Relaxed structures: amorphous Fe65Hf18Ni17

A learned potential made each cell by melting and quenching, and DFT then relaxed it at 0 K.

A cell of the glass, with its volume free (Fe65Hf18Ni17), relaxed in r2SCAN:
100
Lattice="11.023 0 0 0 11.023 0 0 0 11.023" pbc="T T T"
Fe 3.095 6.979 0.023
Ni 10.338 1.507 0.121
Fe 7.29 1.575 0.218
Fe 0.123 10.095 0.243
Fe 10.536 5.978 0.324
Ni 7.152 8.405 0.304
Ni 4.226 0.589 0.407
Hf 5.705 5.956 0.609
Fe 9.53 8.289 0.588
Fe 0.841 3.406 0.793
Ni 4.671 8.687 0.825
Fe 1.103 7.935 0.915
Fe 5.207 2.953 0.98
Fe 3.396 4.503 1.284
Fe 7.491 4.108 1.401
Fe 2.806 1.922 1.732
Ni 8.26 6.405 1.652
Ni 6.035 10.442 1.687
Hf 2.541 10.049 1.827
Hf 8.557 10.601 1.805
Fe 1.464 5.738 1.852
Ni 9.051 2.368 1.955
Fe 10.156 4.498 2.263
Fe 3.844 6.991 2.308
Fe 10.58 6.991 2.549
Hf 0.229 1.082 2.637
Fe 6.745 1.752 2.599
Ni 0.004 9.322 2.613
Hf 6.415 7.993 2.904
Fe 1.518 3.473 2.991
Fe 4.652 0.555 3.167
Fe 5.75 4.874 3.186
Ni 8.831 8.391 3.214
Fe 4.114 2.971 3.373
Ni 7.872 3.631 3.713
Fe 3.014 5.162 3.653
Fe 1.959 7.521 3.717
Fe 4.079 9.136 3.764
Fe 2.509 1.003 4.032
Fe 8.771 1.365 4.12
Fe 0.614 5.475 4.233
Hf 8.915 5.828 4.24
Fe 6.931 10.594 4.22
Fe 10.397 3.261 4.37
Fe 9.73 10.268 4.432
Fe 4.511 6.766 4.599
Fe 10.633 7.798 4.867
Hf 1.341 9.874 4.897
Hf 6.323 2.156 5.241
Fe 4.527 4.441 5.223
Ni 0.083 1.042 5.536
Fe 4.644 10.629 5.541
Fe 3.895 1.908 5.612
Hf 1.798 3.25 5.607
Ni 5.577 8.467 5.707
Hf 8.076 8.548 5.728
Fe 8.736 3.235 6.037
Fe 2.538 5.809 5.978
Hf 6.736 5.538 6.11
Fe 3.105 8.225 6.066
Fe 10.691 5.106 6.399
Fe 2.56 0.295 6.738
Hf 8.755 0.542 6.709
Fe 0.866 7.254 6.773
Fe 10.49 9.286 6.868
Fe 4.561 6.537 7.222
Ni 6.569 10.193 7.156
Fe 10.752 2.826 7.269
Fe 9.383 6.93 7.407
Fe 4.973 0.912 7.584
Hf 4.389 3.695 7.605
Ni 6.87 2.995 7.652
Fe 4.371 9.22 7.841
Ni 1.85 9.315 7.829
Fe 8.557 4.642 7.947
Ni 6.618 7.787 7.881
Fe 1.8 4.668 8.015
Fe 2.321 2.192 8.155
Fe 2.711 7.058 8.517
Hf 0.292 0.31 8.604
Fe 6.129 5.397 8.736
Fe 7.169 0.993 8.777
Hf 8.532 9.162 8.769
Fe 10.608 5.105 8.929
Fe 9.114 2.383 8.969
Fe 3.251 0.241 9.143
Hf 0.225 7.829 9.413
Ni 0.497 2.976 9.555
Fe 4.988 7.554 9.588
Fe 5.107 2.059 9.662
Fe 4.018 5.04 9.799
Hf 8.253 6.329 9.965
Hf 5.81 10.213 9.981
Fe 8.93 0.137 10.14
Fe 6.988 3.669 10.05
Fe 2.771 9.225 10.142
Fe 2.951 2.932 10.382
Fe 1.632 5.27 10.379
Fe 1.638 0.962 10.895
Fe 9.417 3.785 10.902

A cell of the glass, with its volume free (Fe65Hf18Ni17), relaxed in r2SCAN:
100
Lattice="11.0216 0 0 0 11.0216 0 0 0 11.0216" pbc="T T T"
Hf 1.36 7.172 0.023
Fe 2.745 9.639 0.205
Fe 10.627 2.255 0.265
Fe 0.581 4.603 0.318
Ni 5.645 5.325 0.296
Fe 4.122 0.729 0.419
Fe 4.897 3.003 0.355
Fe 7.821 6.304 0.391
Fe 9.021 4.082 0.568
Ni 4.269 7.682 0.74
Hf 6.949 0.372 0.803
Fe 6.859 8.555 0.828
Fe 3.271 5.623 1.298
Hf 2.427 2.888 1.392
Fe 10.09 6.088 1.4
Hf 0.272 10.757 1.46
Ni 9.021 1.581 1.856
Fe 6.92 2.812 1.858
Ni 2.633 0.153 2.041
Ni 8.878 10.051 2.12
Fe 4.983 4.386 2.394
Fe 10.817 8.213 2.415
Fe 6.021 6.934 2.513
Fe 8.483 7.587 2.454
Hf 2.287 8.502 2.539
Hf 4.949 9.692 2.48
Fe 4.71 1.617 2.629
Fe 1.277 5.818 2.603
Hf 10.747 3.539 2.922
Hf 7.899 4.909 2.917
Ni 1.445 1.585 3.513
Fe 3.586 6.43 3.464
Fe 6.89 0.689 3.571
Fe 7.262 9.244 3.721
Fe 10.195 6.304 3.848
Hf 10.031 0.59 4.084
Ni 8.43 2.556 4.122
Fe 5.971 3.092 4.055
Fe 3.228 4.008 4.102
Fe 3.262 10.889 4.218
Ni 1.049 10.043 4.251
Fe 5.628 5.437 4.517
Fe 9.738 8.804 4.477
Fe 1.138 7.503 4.676
Fe 5.483 7.772 4.82
Fe 3.321 8.513 4.944
Fe 4.191 1.938 5.084
Fe 1.131 5.128 5.065
Hf 7.855 6.907 5.213
Ni 9.647 4.485 5.256
Ni 0.368 2.773 5.379
Hf 5.412 10.377 5.567
Fe 8.21 10.506 5.649
Fe 7.369 4.132 5.697
Ni 2.107 1.308 5.768
Fe 3.628 5.976 5.777
Fe 6.646 1.736 5.863
Ni 0.213 9.027 6.342
Fe 5.051 3.844 6.389
Ni 0.023 0.35 6.522
Hf 10.43 6.618 6.713
Hf 9.221 2.135 6.776
Hf 2.456 10.024 6.905
Fe 2.039 7.239 7.011
Fe 4.516 7.992 7.036
Hf 2.537 3.696 7.086
Fe 6.993 8.656 7.096
Fe 6.157 5.909 7.159
Fe 4.509 1.458 7.436
Ni 10.943 4.107 7.39
Fe 8.584 4.936 7.523
Fe 7.008 0.26 7.636
Fe 6.971 2.981 7.969
Hf 9.451 9.869 8.006
Fe 1.758 1.317 8.082
Fe 3.728 5.94 8.2
Ni 5.119 9.91 8.217
Fe 8.367 7.322 8.563
Fe 0.312 7.952 8.7
Fe 1.211 5.676 8.772
Fe 10.639 1.198 9.004
Fe 5.113 4.056 8.98
Fe 3.05 8.326 9.133
Fe 9.481 3.44 9.331
Fe 3.345 10.901 9.27
Fe 8.227 1.285 9.383
Ni 7.378 5.135 9.428
Fe 5.675 1.192 9.525
Fe 1.063 3.224 9.484
Hf 5.734 7.3 9.524
Fe 3.398 2.364 9.588
Fe 7.26 9.731 9.574
Fe 0.846 10.046 9.599
Fe 9.97 5.88 9.789
Fe 2.994 4.685 10.163
Fe 7.116 3.083 10.504
Fe 1.664 0.991 10.597
Fe 5.077 9.73 10.605
Ni 9.424 10.973 10.787
Hf 9.52 8.471 10.911

A cell of the glass, with its volume free (Fe65Hf18Ni17), relaxed in r2SCAN:
100
Lattice="11.0125 0 0 0 11.0125 0 0 0 11.0125" pbc="T T T"
Hf 8.676 6.774 0.241
Fe 4.423 4.725 0.346
Fe 4.742 9.051 0.356
Ni 10.021 4.412 0.48
Ni 5.362 2.204 0.63
Hf 6.567 10.735 0.601
Fe 5.884 6.792 0.894
Fe 0.239 10.247 0.897
Fe 3.362 7.088 1.003
Fe 2.979 2.565 1.127
Hf 7.18 4.171 1.136
Hf 0.631 6.676 1.232
Fe 2.724 9.384 1.575
Fe 0.638 3.278 1.831
Fe 7.326 8.558 1.912
Fe 8.833 0.068 2.009
Ni 9.156 2.66 1.978
Fe 2.595 4.854 1.961
Fe 9.759 8.685 1.995
Ni 4.62 0.204 2.264
Fe 2.253 0.624 2.386
Fe 6.908 1.71 2.465
Fe 9.523 5.36 2.571
Fe 4.924 8.452 2.686
Fe 10.935 1.042 2.883
Fe 4.713 5.987 2.854
Fe 7.251 6.182 2.889
Hf 4.707 3.206 2.981
Ni 0.953 9.45 3.021
Fe 2.362 7.233 3.301
Fe 0.812 5.105 3.549
Fe 7.803 3.88 3.763
Fe 10.906 7.462 3.796
Fe 1.872 2.587 3.943
Fe 10.374 3.243 4.021
Fe 8.544 7.782 3.966
Fe 3.332 9.597 4.035
Hf 6.659 10.441 3.957
Fe 8.657 1.514 4.114
Fe 3.054 5.007 4.374
Fe 3.971 0.868 4.466
Fe 6.206 7.643 4.548
Hf 9.847 10.09 4.559
Fe 1.507 0.092 4.733
Fe 9.776 5.531 4.879
Fe 6.417 2.216 4.984
Hf 5.84 5.072 5.187
Fe 3.804 7.255 5.234
Ni 3.905 3.069 5.445
Fe 1.35 8.776 5.416
Fe 1.226 6.431 5.681
Fe 5.002 9.192 5.747
Fe 10.865 1.545 5.831
Fe 0.887 3.98 5.892
Ni 7.874 6.478 6.04
Ni 9.869 7.804 6.016
Ni 7.671 9.003 6.146
Ni 8.117 0.581 6.221
Hf 8.746 3.419 6.252
Ni 2.549 1.336 6.389
Fe 3.483 5.268 6.671
Hf 5.37 0.386 6.765
Fe 3.005 9.834 6.821
Fe 10.065 5.697 7.247
Fe 9.692 9.968 7.168
Fe 0.862 10.71 7.23
Hf 5.852 7.38 7.512
Hf 5.137 3.268 7.551
Fe 2.472 3.251 7.738
Ni 7.042 4.916 7.689
Fe 3.079 7.497 7.67
Fe 1.472 5.468 7.923
Hf 0.419 8.01 7.959
Fe 9.649 1.39 8.122
Fe 7.329 2.036 8.082
Ni 10.928 3.533 8.108
Fe 8.602 7.544 8.459
Ni 3.269 0.619 8.606
Fe 1.083 1.539 8.707
Hf 7.618 10.363 8.659
Fe 3.849 5.141 9.01
Fe 4.912 9.689 8.999
Fe 10.629 10.446 9.348
Fe 5.557 1.088 9.391
Hf 8.778 4.091 9.368
Ni 10.712 5.921 9.603
Fe 3.677 2.663 9.836
Ni 6.094 3.573 9.811
Fe 6.483 5.868 9.817
Fe 4.447 7.278 9.82
Hf 2.316 9.42 9.841
Fe 2.094 6.684 9.923
Fe 6.763 8.32 10.134
Hf 1.44 4.019 10.311
Ni 10.827 8.261 10.45
Fe 7.662 1.797 10.497
Hf 10.198 1.617 10.903
Fe 8.914 9.61 10.932
Fe 3.899 0.324 11.004
Fe 1.658 0.957 10.985

A cell of the glass, with its volume free (Fe65Hf18Ni17), relaxed in r2SCAN:
100
Lattice="11.0199 0 0 0 11.0199 0 0 0 11.0199" pbc="T T T"
Fe 3.58 6.433 0.136
Fe 7.692 7.13 0.19
Ni 5.812 10.642 0.529
Ni 3.722 1.018 0.615
Fe 1.532 2.057 0.563
Fe 9.942 3.112 0.596
Fe 1.277 7.561 0.655
Fe 8.097 9.954 0.796
Ni 10.493 8.959 0.89
Ni 6.062 5.404 0.971
Fe 5.49 8.045 1.146
Hf 3.831 3.726 1.214
Ni 8.505 5.36 1.484
Fe 7.291 3.338 1.579
Fe 10.757 5.748 1.657
Fe 1.294 10.293 1.679
Fe 2.131 5.816 2.043
Fe 8.597 1.312 2.069
Fe 8.864 7.926 2.105
Fe 3.006 8.069 2.148
Fe 1.12 3.598 2.215
Ni 4.244 10.165 2.334
Fe 0.019 1.437 2.363
Hf 5.884 1.223 2.515
Fe 4.561 6.029 2.604
Fe 6.692 9.518 2.828
Fe 9.703 10.329 2.776
Fe 9.729 3.625 2.945
Hf 2.737 1.253 3.004
Fe 6.891 7.081 3.223
Hf 0.423 8.052 3.468
Fe 5.439 3.59 3.607
Ni 3.038 4.21 3.649
Fe 7.472 4.888 3.692
Fe 9.488 6.219 3.785
Fe 4.718 8.193 3.764
Fe 0.652 5.213 3.909
Fe 7.691 2.579 4.046
Ni 2.544 9.586 4.024
Fe 2.706 6.642 4.204
Fe 0.534 10.974 4.21
Fe 9.68 1.427 4.416
Fe 8.568 8.747 4.373
Fe 7.635 0.113 4.458
Hf 0.852 2.764 4.886
Hf 4.793 10.674 4.925
Fe 3.814 2.581 5.192
Fe 9.422 4.121 5.287
Hf 5.116 5.686 5.31
Fe 6.384 8.544 5.431
Fe 6.053 1.829 5.587
Ni 2.362 0.597 5.723
Fe 2.566 4.692 5.916
Ni 10.209 8.223 5.929
Fe 7.02 3.907 5.98
Hf 8.05 6.464 6.05
Fe 1.042 9.638 6.032
Fe 9.418 10.559 6.018
Hf 3.396 8.164 6.185
Hf 0.407 6.038 6.339
Fe 8.618 1.925 6.576
Fe 6.9 10.95 6.86
Fe 2.191 2.689 7.112
Fe 4.301 1.055 7.209
Ni 4.663 3.549 7.161
Fe 10.711 3.49 7.276
Fe 8.178 8.859 7.378
Fe 5.793 7.417 7.52
Ni 5.051 9.684 7.452
Hf 0.209 0.946 7.555
Ni 1.415 8.094 7.745
Fe 8.621 4.42 7.767
Fe 6.33 5.129 7.95
Fe 2.687 10.376 8.025
Fe 10.555 9.621 8.054
Hf 3.625 5.66 8.222
Fe 10.14 7.287 8.22
Hf 6.575 2.298 8.413
Ni 1.379 4.59 8.438
Fe 8.61 0.124 8.583
Fe 7.901 6.748 8.841
Fe 3.754 8.207 8.899
Fe 9.243 2.518 9.157
Fe 4.887 0.314 9.367
Hf 3.28 2.515 9.385
Fe 1.456 6.677 9.501
Ni 0.556 2.682 9.553
Hf 6.594 9.208 9.564
Ni 5.105 4.307 9.913
Fe 5.657 6.657 9.884
Fe 9.249 8.677 9.91
Fe 0.914 9.119 9.892
Ni 1.774 0.35 9.983
Hf 10.065 5.32 9.955
Fe 7.546 4.29 10.241
Hf 10.328 0.373 10.786
Fe 7.773 1.315 10.786
Fe 1.531 4.632 10.948
Fe 5.668 2.239 10.991
Hf 3.429 9.536 10.968
